Relaxed surfaces of SrLi4Sb2 (R-3m)

Miller indices refer to the conventional cell with roughly a = 4.7 Å, c = 24.9 Å. A slab's termination, or an adsorbate's site, needn't be the most stable one. Unless it was free, the lattice is the bulk crystal's, which may come from another functional.

A (0001) slab (8 Li, 4 Sb and 2 Sr atoms), relaxed in r2SCAN+rVV10:
14
Lattice="4.6976 0 0 -2.3488 4.0682 0 0 0 30.7072" pbc="T T F"
Li 0 0 7.848
Li 0 2.712 8.758
Sb 2.349 1.356 8.933
Sr 0 0 11.151
Sb 0 2.712 13.3
Li 2.349 1.356 13.544
Li 0 0 14.59
Li 0 2.712 16.117
Li 2.349 1.356 17.163
Sb 0 0 17.407
Sr 0 2.712 19.556
Sb 2.349 1.356 21.775
Li 0 0 21.949
Li 0 2.712 22.86

A (10-11) slab (16 Li, 8 Sb and 4 Sr atoms), relaxed in r2SCAN+rVV10:
28
Lattice="4.6976 0 0 -2.3488 8.5253 0 0 0 32.0384" pbc="T T F"
Li 2.348 5.669 7.808
Sb -0.001 6.221 9.021
Li -0.001 3.537 9.607
Sr 2.348 8.47 10.096
Li 2.348 5.123 10.577
Sb 2.348 2.323 10.881
Li -0.001 6.324 11.75
Li -0.001 2.741 12.266
Sb 2.348 6.822 13.057
Li 2.348 4.026 13.424
Sr 2.349 0.64 14.011
Li 0 5.766 14.579
Sb 0 2.979 14.983
Li 2.349 7.012 15.769
Li 2.349 3.455 16.269
Sb 0 7.487 17.055
Li 0 4.7 17.46
Sr 0 1.301 18.028
Li 2.349 6.441 18.614
Sb 2.349 3.644 18.982
Li 0.001 7.725 19.773
Li 0.001 4.143 20.288
Sb 2.35 8.144 21.157
Li 2.349 5.344 21.461
Sr 2.349 1.996 21.943
Li 0.001 6.929 22.432
Sb 0.001 4.245 23.018
Li 2.35 4.798 24.23
